Relaxed structures from a DFT study of an O vacancy in amorphous Ga2O3

They can include metastable forms and reference structures, such as a clean host or a free molecule. Learned potentials proposed many of the starting structures, and made any amorphous part.

A periodic cell (Ga72O107, charge +2), relaxed in HSE06:
179
Lattice="12.8044 0 0 0 12.8044 0 0 0 12.8044" pbc="T T T"
O 7.592 3.928 0.02
O 8.674 9.443 0.13
O 6.2 1.524 0.163
Ga 7.97 2.148 0.202
O 4.263 6.758 0.32
O 0.088 11.345 0.341
O 10.219 12.18 0.275
O 5.381 11.355 0.528
Ga 1.677 12.588 0.566
Ga 2.822 7.851 0.71
O 11.837 8.607 0.745
Ga 8.679 11.2 0.69
Ga 5.589 8.105 0.894
O 3.624 2.616 0.968
Ga 9.99 8.592 1.069
O 4.052 9.146 1.176
Ga 12.633 7.032 1.315
O 2.46 11.019 1.319
Ga 7.241 4.957 1.47
O 6.857 6.742 1.519
Ga 11.482 11.715 1.48
Ga 5.317 2.236 1.641
O 0.831 3.377 1.653
O 10.797 3.232 1.832
O 8.368 1.793 1.948
O 1.588 7.179 1.864
O 1.934 0.758 2.134
O 5.736 4.04 2.103
O 7.618 11.774 2.129
O 10.246 10.394 2.185
Ga 6.021 10.902 2.225
O 6.489 9.124 2.259
O 11.608 5.908 2.35
Ga 2.3 2.578 2.498
Ga 12.179 4.097 2.509
O 8.646 4.811 2.741
O 9.362 7.745 2.655
O 12.129 0.045 2.753
Ga 9.359 3.017 2.937
Ga 7.496 7.751 2.921
O 5.687 1.135 3.025
Ga 3.064 10.642 2.966
Ga 9.978 6.083 3.21
Ga 7.641 0.609 3.284
O 2.985 4.184 3.327
Ga 4.696 4.862 3.409
O 12.659 8.483 3.434
O 4.684 11.395 3.363
Ga 1.55 7.947 3.626
Ga 1.002 0.259 3.736
O 3.066 8.982 3.784
O 9.429 12.637 3.791
O 4.999 6.617 3.863
Ga 9.612 10.806 3.894
Ga 11.023 0.64 4.153
O 0.093 4.276 4.211
O 1.868 11.473 4.16
O 1.802 1.874 4.333
O 7.835 2.312 4.42
O 10.428 2.36 4.409
Ga 1.808 4.995 4.56
Ga 5.033 12.784 4.591
O 7.494 7.244 4.664
O 2.215 6.738 4.78
O 6.85 12.498 4.765
O 5.662 4.316 4.932
O 10.354 5.55 4.917
Ga 12.137 9.279 4.945
Ga 4.139 7.954 5.012
O 8.28 10.184 5.023
O 10.994 10.701 5.136
O 12.486 0.303 5.242
Ga 6.245 2.652 5.43
O 5.586 9.256 5.45
Ga 6.149 6.022 5.506
O 4.82 1.513 5.646
Ga 11.727 4.142 5.715
Ga 7.339 8.751 5.739
Ga 9.018 2.184 5.91
O 0.889 9.375 5.92
Ga 2.246 10.865 5.872
O 10.895 8.332 6.012
Ga 1.669 2.49 6.058
O 3.962 11.915 6.096
O 2.23 4.264 6.182
Ga 7.789 11.766 6.158
Ga 9.186 5.276 6.34
O 4.827 6.917 6.442
O 9.027 0.431 6.506
O 10.025 3.629 6.576
O 12.71 5.572 6.633
O 3.228 9.412 6.584
O 12.714 2.818 6.678
O 7.495 5.679 6.758
O 7.381 2.714 6.92
Ga 12.388 12.37 6.909
Ga 11.619 6.985 7.007
Ga 10.407 9.838 7.034
Ga 4.952 10.121 6.993
O 1.346 11.848 7.183
Ga 4.038 0.633 7.274
O 6.315 11.371 7.335
O 2.555 1.733 7.455
O 7.787 8.336 7.457
Ga 1.628 8.543 7.459
O 8.936 10.955 7.524
Ga 1.604 5.328 7.601
O 10.154 6.145 7.673
O 2.516 6.929 7.815
O 11.763 10.867 7.754
O 11.299 0.694 7.944
O 12.715 7.934 8.118
Ga 12.065 2.354 8.342
Ga 4.377 7.164 8.279
Ga 9.582 12.684 8.275
O 5.479 0.966 8.392
O 3.71 3.966 8.525
Ga 7.493 6.673 8.498
O 5.044 8.948 8.529
Ga 6.984 2.054 8.57
O 5.748 6.017 8.896
O 10.211 9.218 8.869
Ga 8.344 9.489 8.912
Ga 1.757 11.341 8.942
O 3.291 12.323 8.968
O 7.989 0.555 9.073
Ga 2.366 2.819 9.09
O 1.897 9.486 9.102
Ga 6.468 12.177 9.083
O 10.797 3.355 9.219
O 1.151 4.429 9.156
Ga 10.206 5.115 9.22
O 0.715 1.831 9.39
O 8.401 5.291 9.36
Ga 5.167 4.306 9.45
Ga 11.414 10.616 9.601
O 6.989 10.49 9.794
O 6.698 3.325 9.883
Ga 12.431 7.743 9.906
O 7.89 7.968 9.926
O 10.033 11.806 9.946
O 0.317 11.753 10.038
O 11.373 6.239 10.184
O 3.993 7.281 10.268
Ga 5.571 9.355 10.319
O 1.205 6.994 10.494
Ga 2.576 8.461 10.548
Ga 3.738 0.29 10.561
O 3.312 2.087 10.633
Ga 0.168 0.655 10.701
O 5.482 12.561 10.682
O 12.112 9.338 10.804
Ga 0.734 5.194 10.908
O 11.259 1.122 10.983
Ga 7.779 4.575 11.011
Ga 10.639 2.876 11.08
O 3.935 9.836 11.066
O 4.697 4.533 11.277
Ga 9.694 0.11 11.42
O 9.714 4.52 11.367
Ga 5.046 6.349 11.485
O 9.048 1.891 11.594
O 12.246 3.717 11.55
O 6.898 6.113 11.613
Ga 7.942 7.772 11.761
Ga 3.538 3.341 12.027
O 1.913 4.171 11.988
Ga 10.767 5.911 11.972
O 6.197 8.53 11.966
O 2.945 12.264 12.002
O 7.986 12.224 12.09
O 0.883 1.183 12.339
O 1.801 8.847 12.289
Ga 6.245 12.591 12.31
Ga 0.127 9.653 12.438
O 12.487 6.033 12.583
O 9.541 7.115 12.611
Ga 0.635 2.974 12.685
Ga 3.731 10.655 12.732

A periodic cell (Ga72O107, charge +2), relaxed in r2SCAN:
179
Lattice="12.8044 0 0 0 12.8044 0 0 0 12.8044" pbc="T T T"
Ga 8.017 1.929 0.141
O 8.639 9.424 0.08
O 0.165 11.705 0.079
O 6.235 1.355 0.261
O 10.288 12.328 0.357
O 4.18 6.73 0.475
O 5.421 11.147 0.509
Ga 1.84 12.639 0.524
Ga 11.814 0.527 0.675
Ga 2.718 7.87 0.707
O 11.605 2.497 0.846
O 3.735 2.664 0.928
O 11.864 8.655 0.863
Ga 8.839 11.201 0.858
Ga 7.272 5.118 1.051
Ga 9.986 8.622 1.125
O 2.429 10.984 1.248
Ga 12.574 6.945 1.398
O 3.964 9.102 1.406
Ga 5.44 2.383 1.592
O 1.018 3.487 1.712
O 6.887 6.805 1.665
Ga 5.219 7.745 1.804
O 8.506 1.722 1.901
O 5.819 4.216 1.893
O 1.542 7.169 1.914
O 2.164 0.753 2.119
O 7.524 11.861 2.126
O 11.544 5.496 2.16
O 9.782 10.233 2.225
Ga 6.039 10.812 2.233
O 12.289 0.323 2.515
Ga 2.448 2.586 2.454
Ga 12.137 3.642 2.465
O 8.732 4.788 2.46
O 6.433 9.076 2.596
O 9.495 7.649 2.762
Ga 3.069 10.596 2.891
Ga 9.064 3.077 2.995
Ga 7.678 7.777 3.013
O 5.867 1.596 3.211
Ga 4.793 4.981 3.227
Ga 10.075 5.946 3.155
Ga 7.68 0.576 3.263
O 3.157 4.148 3.336
O 4.666 11.481 3.29
O 4.75 6.829 3.437
O 12.494 8.037 3.535
Ga 1.054 0.296 3.638
O 10.812 2.683 3.563
Ga 1.492 7.889 3.685
Ga 11.083 0.785 3.83
O 9.483 12.705 3.797
O 2.931 9.044 3.901
Ga 9.594 10.83 3.921
O 0.174 4.264 4.14
O 1.851 11.474 4.083
O 1.827 1.879 4.311
O 8.056 2.351 4.411
Ga 1.894 4.947 4.473
O 5.777 4.377 4.737
O 7.4 7.181 4.74
Ga 4.982 12.611 4.733
O 2.312 6.702 4.786
O 6.839 12.573 4.798
O 10.391 5.465 4.904
Ga 11.981 9.062 4.925
Ga 4.055 7.892 5.025
O 12.386 0.329 5.086
Ga 6.096 2.535 5.054
O 8.216 10.177 5.063
O 10.978 10.586 5.115
O 5.505 9.219 5.482
O 4.694 1.425 5.609
Ga 11.854 4.204 5.633
Ga 6.272 5.888 5.684
Ga 7.263 8.726 5.8
O 0.783 9.239 5.846
Ga 2.115 10.721 5.753
Ga 1.689 2.486 6.028
Ga 8.795 2.112 6.123
O 2.284 4.247 6.131
O 10.775 8.23 6.112
O 3.933 11.794 6.149
Ga 7.75 11.704 6.189
O 10.045 3.423 6.394
Ga 9.27 5.129 6.352
O 4.833 6.782 6.366
O 9.001 0.355 6.498
O 12.774 5.624 6.584
O 3.13 9.343 6.574
O 12.726 2.838 6.651
O 7.122 2.612 6.786
Ga 12.314 12.371 6.764
O 7.602 5.539 6.87
Ga 4.843 10.12 6.992
O 1.3 11.83 7.046
Ga 11.616 6.937 7.114
Ga 10.394 9.804 7.077
Ga 3.952 0.581 7.3
O 6.277 11.332 7.336
O 2.539 1.76 7.468
Ga 1.672 5.307 7.547
O 7.785 8.28 7.512
Ga 1.567 8.507 7.472
O 8.916 10.914 7.574
O 10.235 5.917 7.714
O 11.741 10.89 7.716
O 2.528 6.925 7.787
O 11.284 0.698 7.886
O 12.672 7.956 8.185
Ga 12.066 2.348 8.317
Ga 4.355 7.136 8.309
Ga 9.574 12.669 8.273
O 5.378 0.904 8.431
Ga 6.826 2.04 8.528
O 3.712 4.061 8.533
O 4.992 8.929 8.494
Ga 7.575 6.635 8.586
Ga 1.726 11.353 8.832
O 5.795 6.073 8.921
O 10.264 9.226 8.929
O 7.938 0.563 8.998
Ga 8.382 9.419 8.993
O 3.257 12.337 8.953
Ga 2.373 2.865 9.091
O 1.156 4.443 9.097
O 1.862 9.507 9.073
Ga 6.483 12.121 9.079
O 10.754 3.23 9.269
O 0.718 1.841 9.385
Ga 10.229 5.024 9.36
O 8.402 5.184 9.424
Ga 5.139 4.395 9.529
Ga 11.476 10.668 9.605
O 6.992 10.422 9.809
O 6.621 3.296 9.861
O 0.319 11.807 9.932
O 10.073 11.86 9.937
Ga 12.343 7.82 10.002
O 8.093 7.853 10.006
O 11.253 6.339 10.224
O 3.913 7.242 10.284
Ga 5.515 9.313 10.287
Ga 3.827 0.347 10.517
O 1.153 7.037 10.473
Ga 2.512 8.466 10.548
O 3.374 2.155 10.609
Ga 0.296 0.661 10.724
O 5.549 12.522 10.687
Ga 0.796 5.219 10.87
O 12.104 9.439 10.9
Ga 7.803 4.454 11.037
O 3.884 9.831 11.041
Ga 10.745 2.84 11.221
O 11.418 1.04 11.337
O 4.752 4.687 11.344
Ga 9.691 0.042 11.442
O 12.361 3.793 11.352
O 9.781 4.481 11.438
O 9.085 1.824 11.483
Ga 5.12 6.573 11.639
O 6.068 8.287 11.741
Ga 7.931 7.829 11.876
Ga 3.557 3.449 12.026
O 1.931 4.244 12.014
Ga 10.774 5.947 12.03
O 7.046 5.977 11.963
O 3.13 12.328 12.014
O 8.04 12.185 12.206
O 1.751 8.92 12.313
Ga 6.26 12.437 12.347
O 0.994 1.285 12.371
O 12.507 6.096 12.575
Ga 0.075 9.866 12.584
Ga 3.73 10.594 12.714
Ga 0.527 3.092 12.757
O 7.605 3.691 12.751
O 9.539 7.076 12.773

A periodic cell (Ga72O107, charge +2), relaxed in HSE06:
179
Lattice="12.8044 0 0 0 12.8044 0 0 0 12.8044" pbc="T T T"
Ga 8.027 1.946 0.149
O 8.645 9.421 0.081
O 0.168 11.683 0.104
O 6.253 1.359 0.264
O 10.297 12.328 0.355
O 4.176 6.743 0.467
O 5.43 11.164 0.513
Ga 1.837 12.625 0.528
Ga 11.824 0.519 0.688
Ga 2.72 7.883 0.707
O 11.621 2.481 0.864
O 3.744 2.664 0.929
O 11.857 8.64 0.856
Ga 8.848 11.196 0.859
Ga 7.269 5.112 1.054
Ga 9.982 8.615 1.124
O 2.451 10.985 1.26
Ga 12.574 6.935 1.378
O 3.971 9.1 1.405
Ga 5.445 2.376 1.593
O 1.018 3.483 1.713
O 6.879 6.793 1.666
Ga 5.218 7.74 1.798
O 8.506 1.727 1.907
O 5.821 4.209 1.894
O 1.531 7.182 1.9
O 2.154 0.754 2.117
O 7.532 11.854 2.129
O 11.555 5.496 2.168
O 9.775 10.225 2.229
Ga 6.045 10.809 2.232
Ga 2.446 2.583 2.449
O 12.291 0.311 2.526
Ga 12.143 3.637 2.472
O 8.74 4.779 2.463
O 6.437 9.07 2.581
O 9.483 7.632 2.747
Ga 3.076 10.6 2.906
Ga 9.068 3.071 3.005
Ga 7.671 7.767 3.007
O 5.879 1.598 3.209
Ga 4.795 4.971 3.227
Ga 10.079 5.939 3.15
Ga 7.682 0.573 3.261
O 3.16 4.139 3.338
O 4.677 11.474 3.299
O 4.75 6.819 3.425
O 12.508 8.07 3.546
Ga 1.056 0.293 3.642
O 10.816 2.674 3.556
Ga 1.495 7.885 3.671
Ga 11.087 0.778 3.834
O 9.487 12.703 3.801
O 2.932 9.038 3.899
Ga 9.591 10.829 3.923
O 0.176 4.263 4.145
O 1.866 11.48 4.097
O 1.819 1.878 4.312
O 8.056 2.352 4.415
Ga 1.898 4.94 4.471
O 5.779 4.377 4.736
O 7.386 7.19 4.735
Ga 4.991 12.603 4.745
O 2.314 6.694 4.761
O 6.843 12.573 4.797
O 10.392 5.463 4.9
Ga 11.994 9.07 4.943
Ga 4.063 7.884 5.003
O 12.383 0.317 5.09
Ga 6.1 2.533 5.051
O 8.211 10.182 5.067
O 10.965 10.574 5.12
O 5.497 9.214 5.486
O 4.705 1.421 5.603
Ga 11.859 4.218 5.636
Ga 6.273 5.887 5.681
Ga 7.257 8.731 5.795
Ga 2.109 10.731 5.771
O 0.785 9.255 5.871
Ga 1.681 2.488 6.027
Ga 8.788 2.116 6.126
O 2.271 4.248 6.134
O 10.794 8.238 6.13
Ga 7.75 11.709 6.191
O 3.938 11.805 6.158
O 10.037 3.426 6.382
Ga 9.278 5.131 6.352
O 4.832 6.785 6.351
O 8.991 0.363 6.506
O 12.773 5.629 6.593
O 3.124 9.367 6.588
O 12.721 2.846 6.65
O 7.119 2.613 6.787
Ga 12.313 12.375 6.773
O 7.612 5.554 6.857
Ga 4.841 10.121 6.99
Ga 11.621 6.944 7.131
Ga 10.391 9.814 7.077
O 1.294 11.831 7.062
Ga 3.952 0.587 7.3
O 6.276 11.333 7.333
O 2.536 1.758 7.46
Ga 1.667 5.311 7.549
O 7.775 8.284 7.506
Ga 1.573 8.516 7.483
O 8.913 10.921 7.569
O 10.246 5.91 7.71
O 11.732 10.899 7.72
O 2.531 6.927 7.78
O 11.278 0.701 7.882
O 12.683 7.95 8.201
Ga 12.063 2.345 8.31
Ga 4.355 7.146 8.298
Ga 9.568 12.669 8.274
O 5.378 0.901 8.428
Ga 6.818 2.041 8.526
O 3.725 4.034 8.531
O 4.987 8.932 8.492
Ga 7.565 6.641 8.58
Ga 1.724 11.355 8.845
O 5.786 6.074 8.902
O 10.248 9.243 8.925
O 7.93 0.565 8.991
Ga 8.371 9.422 8.983
O 3.246 12.347 8.965
Ga 2.378 2.859 9.086
O 1.179 4.445 9.103
O 1.866 9.509 9.086
Ga 6.48 12.124 9.076
O 10.763 3.242 9.259
O 0.713 1.844 9.379
Ga 10.223 5.03 9.358
O 8.399 5.2 9.42
Ga 5.137 4.402 9.526
Ga 11.464 10.665 9.604
O 6.624 3.312 9.846
O 6.978 10.421 9.796
O 0.315 11.808 9.938
O 10.076 11.873 9.937
Ga 12.361 7.811 10.014
O 8.083 7.859 9.996
O 11.244 6.35 10.217
O 3.922 7.256 10.279
Ga 5.509 9.309 10.284
Ga 3.826 0.344 10.526
O 1.16 7.023 10.49
O 3.365 2.148 10.615
Ga 2.517 8.467 10.555
Ga 0.284 0.666 10.715
O 5.553 12.533 10.69
Ga 0.801 5.202 10.876
O 12.105 9.435 10.894
Ga 7.799 4.467 11.03
O 3.889 9.827 11.059
Ga 10.742 2.839 11.195
O 11.41 1.048 11.323
O 4.734 4.691 11.336
Ga 9.696 0.044 11.448
O 12.355 3.786 11.359
O 9.779 4.482 11.416
O 9.09 1.822 11.496
Ga 5.116 6.576 11.637
O 6.072 8.283 11.728
Ga 7.931 7.833 11.864
Ga 3.553 3.444 12.025
O 1.921 4.221 12.02
O 7.035 5.976 11.957
Ga 10.761 5.952 12.011
O 3.131 12.328 12.022
O 8.051 12.174 12.209
O 1.746 8.915 12.312
Ga 6.276 12.444 12.345
O 0.968 1.262 12.376
O 12.488 6.087 12.565
Ga 0.07 9.855 12.58
O 7.62 3.703 12.746
Ga 3.745 10.606 12.723
Ga 0.514 3.073 12.762
O 9.531 7.077 12.756

A periodic cell (Ga72O107, charge +2), relaxed in r2SCAN:
179
Lattice="12.8044 0 0 0 12.8044 0 0 0 12.8044" pbc="T T T"
Ga 7.982 1.87 0.107
O 8.599 9.431 0.051
O 0.176 11.716 0.056
O 10.318 12.186 0.177
O 6.175 1.358 0.257
O 11.476 2.232 0.441
O 4.163 6.734 0.461
O 5.427 11.124 0.49
Ga 1.854 12.671 0.483
Ga 11.775 0.371 0.676
Ga 2.701 7.873 0.684
Ga 8.81 11.205 0.791
O 11.844 8.715 0.867
O 3.694 2.683 0.96
Ga 7.25 5.118 1.022
Ga 9.959 8.646 1.098
O 2.425 11.012 1.228
Ga 12.555 7.03 1.437
O 3.942 9.108 1.387
Ga 5.416 2.397 1.589
O 0.831 3.348 1.736
O 6.862 6.804 1.66
Ga 5.196 7.75 1.792
O 8.512 1.705 1.868
O 5.791 4.231 1.878
O 1.546 7.185 1.918
O 2.125 0.774 2.097
O 7.528 11.863 2.111
O 11.535 5.563 2.229
O 9.769 10.265 2.177
Ga 6.043 10.82 2.219
O 8.726 4.807 2.437
O 12.259 0.289 2.493
Ga 2.397 2.608 2.456
O 6.406 9.08 2.588
Ga 12.197 3.86 2.703
O 9.47 7.684 2.758
Ga 9.068 3.086 2.928
Ga 3.066 10.623 2.866
Ga 7.648 7.786 3.001
Ga 7.685 0.587 3.24
O 5.885 1.622 3.203
Ga 4.773 4.998 3.209
Ga 10.02 5.983 3.183
O 3.1 4.202 3.308
O 4.665 11.505 3.262
O 10.849 2.716 3.437
O 4.724 6.843 3.431
O 12.51 8.048 3.501
Ga 1.039 0.305 3.619
Ga 1.513 7.923 3.68
Ga 11.081 0.806 3.802
O 9.489 12.721 3.773
O 2.942 9.084 3.893
Ga 9.586 10.836 3.88
O 1.851 11.494 4.067
O 1.785 1.917 4.293
O 0.212 4.369 4.284
O 8.095 2.371 4.378
Ga 1.961 5.006 4.555
O 5.749 4.38 4.723
O 7.395 7.172 4.728
Ga 4.987 12.608 4.721
O 2.324 6.765 4.826
O 6.843 12.579 4.773
O 10.385 5.484 4.916
Ga 11.982 9.054 4.904
Ga 6.102 2.539 5.031
Ga 4.059 7.923 5.04
O 8.209 10.172 5.021
O 12.382 0.353 5.061
O 10.973 10.574 5.068
O 5.516 9.226 5.475
O 4.697 1.424 5.584
Ga 6.264 5.883 5.679
Ga 2.125 10.713 5.726
Ga 11.861 4.244 5.774
Ga 7.272 8.721 5.791
O 0.791 9.225 5.819
Ga 1.676 2.497 6.032
Ga 8.809 2.116 6.099
O 10.788 8.221 6.091
O 3.937 11.787 6.131
O 2.297 4.256 6.183
Ga 7.749 11.702 6.158
O 10.055 3.436 6.383
Ga 9.261 5.141 6.358
O 4.838 6.788 6.368
O 9.001 0.355 6.468
O 3.14 9.331 6.552
O 12.732 2.838 6.695
O 12.772 5.644 6.697
Ga 12.319 12.376 6.739
O 7.132 2.61 6.756
O 7.588 5.526 6.872
Ga 10.382 9.808 7.027
Ga 4.851 10.121 6.988
O 1.302 11.818 7.017
Ga 11.594 6.973 7.174
Ga 3.964 0.58 7.278
O 6.279 11.339 7.316
O 2.56 1.757 7.438
O 7.784 8.268 7.5
Ga 1.573 8.501 7.459
O 8.904 10.9 7.519
Ga 1.692 5.306 7.618
O 10.214 5.928 7.728
O 11.73 10.888 7.67
O 11.279 0.689 7.848
O 2.539 6.929 7.799
O 12.682 7.986 8.212
Ga 9.58 12.653 8.237
Ga 4.37 7.135 8.311
O 5.388 0.907 8.408
Ga 12.049 2.321 8.371
Ga 6.837 2.042 8.507
O 3.738 4.044 8.515
O 4.996 8.932 8.488
Ga 7.584 6.622 8.594
Ga 1.734 11.342 8.805
O 5.801 6.068 8.934
O 10.265 9.193 8.864
O 3.255 12.339 8.932
O 7.949 0.561 8.97
Ga 8.393 9.417 8.974
Ga 2.396 2.849 9.079
O 1.893 9.5 9.052
Ga 6.495 12.121 9.058
O 1.212 4.437 9.161
O 0.762 1.818 9.342
O 10.764 3.249 9.275
Ga 10.24 5.005 9.38
O 8.41 5.178 9.442
Ga 5.147 4.382 9.536
Ga 11.462 10.637 9.56
O 7 10.421 9.791
O 6.629 3.283 9.853
O 9.979 11.741 9.875
O 0.319 11.756 9.9
Ga 12.355 7.799 10.028
O 8.096 7.855 9.996
O 11.231 6.352 10.238
O 3.91 7.236 10.275
Ga 5.525 9.316 10.278
Ga 3.828 0.351 10.494
O 1.162 7.019 10.502
Ga 2.52 8.466 10.536
O 3.399 2.162 10.603
Ga 0.278 0.63 10.659
O 5.547 12.515 10.656
O 11.333 1.004 10.895
Ga 0.82 5.203 10.922
O 12.082 9.43 10.886
Ga 7.831 4.418 11.048
O 3.888 9.826 11.032
Ga 9.685 0.045 11.322
Ga 10.762 2.777 11.345
O 4.725 4.68 11.345
O 12.346 3.85 11.366
O 9.057 1.814 11.461
O 9.783 4.462 11.475
Ga 5.112 6.563 11.627
O 6.063 8.271 11.723
Ga 7.925 7.816 11.861
Ga 3.53 3.442 12.034
Ga 10.769 5.94 12.041
O 7.045 5.957 11.962
O 3.17 12.335 12.009
O 1.9 4.218 12.112
O 8.01 12.282 12.22
O 1.036 1.27 12.258
O 1.74 8.939 12.296
Ga 6.214 12.445 12.332
O 12.48 6.151 12.631
Ga 0.057 9.875 12.552
Ga 0.444 3.008 12.737
Ga 3.726 10.588 12.704
O 7.58 3.656 12.759
O 9.53 7.09 12.771

A periodic cell (Ga72O107, charge +2), relaxed in HSE06:
179
Lattice="12.8044 0 0 0 12.8044 0 0 0 12.8044" pbc="T T T"
Ga 7.994 1.896 0.123
O 8.6 9.417 0.056
O 0.177 11.696 0.081
O 10.32 12.175 0.177
O 6.199 1.36 0.266
O 11.483 2.198 0.425
O 4.16 6.748 0.453
O 5.433 11.145 0.497
Ga 1.852 12.662 0.483
Ga 11.776 0.349 0.687
Ga 2.704 7.887 0.682
Ga 8.813 11.191 0.79
O 11.836 8.698 0.856
O 3.702 2.683 0.963
Ga 7.244 5.118 1.024
Ga 9.954 8.635 1.098
O 2.445 11.017 1.236
Ga 12.555 7.019 1.414
O 3.948 9.108 1.382
Ga 5.42 2.392 1.591
O 0.818 3.34 1.737
O 6.852 6.795 1.663
Ga 5.192 7.748 1.79
O 8.515 1.713 1.879
O 5.791 4.226 1.88
O 1.537 7.194 1.899
O 2.113 0.778 2.093
O 7.534 11.859 2.112
O 11.548 5.57 2.244
O 9.761 10.254 2.18
Ga 6.047 10.821 2.22
O 8.735 4.8 2.44
O 12.259 0.281 2.501
Ga 2.389 2.61 2.451
O 6.408 9.078 2.575
Ga 12.205 3.868 2.72
O 9.456 7.669 2.745
Ga 9.072 3.085 2.944
Ga 3.07 10.632 2.879
Ga 7.639 7.779 2.996
Ga 7.688 0.584 3.239
O 5.899 1.628 3.202
Ga 4.772 4.992 3.208
Ga 10.023 5.98 3.182
O 3.099 4.198 3.311
O 4.674 11.5 3.273
O 10.857 2.713 3.428
O 4.721 6.837 3.422
O 12.527 8.084 3.507
Ga 1.04 0.305 3.621
Ga 1.519 7.918 3.66
Ga 11.085 0.804 3.804
O 9.494 12.72 3.777
O 2.94 9.08 3.884
Ga 9.586 10.835 3.88
O 1.864 11.504 4.082
O 1.777 1.919 4.293
O 0.215 4.373 4.296
O 8.097 2.373 4.385
Ga 1.966 5.004 4.56
O 5.748 4.382 4.723
O 7.382 7.182 4.724
Ga 4.996 12.598 4.734
O 2.325 6.763 4.805
O 6.848 12.578 4.771
O 10.382 5.483 4.914
Ga 11.998 9.061 4.919
Ga 6.104 2.539 5.029
Ga 4.059 7.925 5.03
O 8.208 10.177 5.024
O 12.38 0.344 5.062
O 10.964 10.562 5.071
O 5.513 9.224 5.478
O 4.709 1.419 5.58
Ga 6.263 5.886 5.677
Ga 2.12 10.722 5.742
Ga 11.863 4.254 5.784
Ga 7.269 8.727 5.786
O 0.793 9.245 5.847
Ga 1.669 2.501 6.032
Ga 8.802 2.122 6.104
O 10.809 8.228 6.107
O 3.942 11.794 6.142
O 2.285 4.258 6.189
Ga 7.751 11.707 6.159
O 10.049 3.441 6.373
Ga 9.267 5.145 6.359
O 4.837 6.794 6.356
O 8.991 0.365 6.475
O 3.141 9.344 6.552
O 12.727 2.843 6.695
O 12.771 5.647 6.708
Ga 12.319 12.378 6.745
O 7.128 2.612 6.758
O 7.595 5.542 6.859
Ga 10.381 9.816 7.025
Ga 4.853 10.122 6.985
O 1.297 11.819 7.03
Ga 11.598 6.978 7.19
Ga 3.965 0.586 7.279
O 6.28 11.34 7.312
O 2.559 1.758 7.429
O 7.775 8.272 7.495
Ga 1.578 8.508 7.468
O 8.905 10.907 7.514
Ga 1.688 5.31 7.624
O 10.227 5.918 7.724
O 11.724 10.895 7.672
O 11.273 0.69 7.84
O 2.541 6.931 7.793
O 12.693 7.979 8.227
Ga 9.576 12.654 8.238
Ga 4.369 7.145 8.302
O 5.389 0.902 8.404
Ga 12.044 2.316 8.367
Ga 6.83 2.043 8.506
O 3.747 4.023 8.515
O 4.988 8.937 8.485
Ga 7.575 6.628 8.59
Ga 1.732 11.347 8.815
O 5.793 6.071 8.919
O 10.252 9.207 8.858
O 3.244 12.352 8.944
O 7.942 0.565 8.964
Ga 8.383 9.419 8.963
Ga 2.4 2.843 9.076
O 1.901 9.503 9.058
Ga 6.494 12.125 9.057
O 1.232 4.439 9.169
O 0.759 1.819 9.332
O 10.771 3.256 9.268
Ga 10.238 5.004 9.379
O 8.411 5.194 9.44
Ga 5.144 4.389 9.534
Ga 11.453 10.634 9.557
O 6.632 3.301 9.838
O 6.987 10.419 9.775
O 9.982 11.749 9.872
O 0.315 11.756 9.904
Ga 12.368 7.789 10.039
O 8.088 7.861 9.987
O 11.226 6.355 10.233
O 3.915 7.248 10.27
Ga 5.518 9.314 10.274
Ga 3.828 0.35 10.503
O 1.166 7.007 10.521
Ga 2.523 8.47 10.54
Ga 0.267 0.635 10.647
O 3.394 2.159 10.608
O 5.551 12.528 10.659
O 11.323 1.004 10.87
Ga 0.822 5.187 10.931
O 12.084 9.426 10.879
Ga 7.828 4.432 11.041
O 3.893 9.821 11.049
Ga 9.686 0.037 11.33
Ga 10.763 2.768 11.335
O 4.709 4.685 11.338
O 12.344 3.837 11.368
O 9.062 1.801 11.483
O 9.782 4.455 11.458
Ga 5.107 6.568 11.625
O 6.067 8.265 11.706
Ga 7.924 7.818 11.849
Ga 3.525 3.439 12.034
Ga 10.755 5.938 12.025
O 7.036 5.957 11.958
O 3.172 12.335 12.015
O 1.891 4.197 12.118
O 1.028 1.249 12.25
O 8.018 12.246 12.209
O 1.734 8.935 12.294
Ga 6.233 12.451 12.329
Ga 0.052 9.865 12.548
O 12.46 6.131 12.624
Ga 0.435 2.984 12.737
Ga 3.742 10.6 12.712
O 7.591 3.671 12.755
O 9.523 7.086 12.757
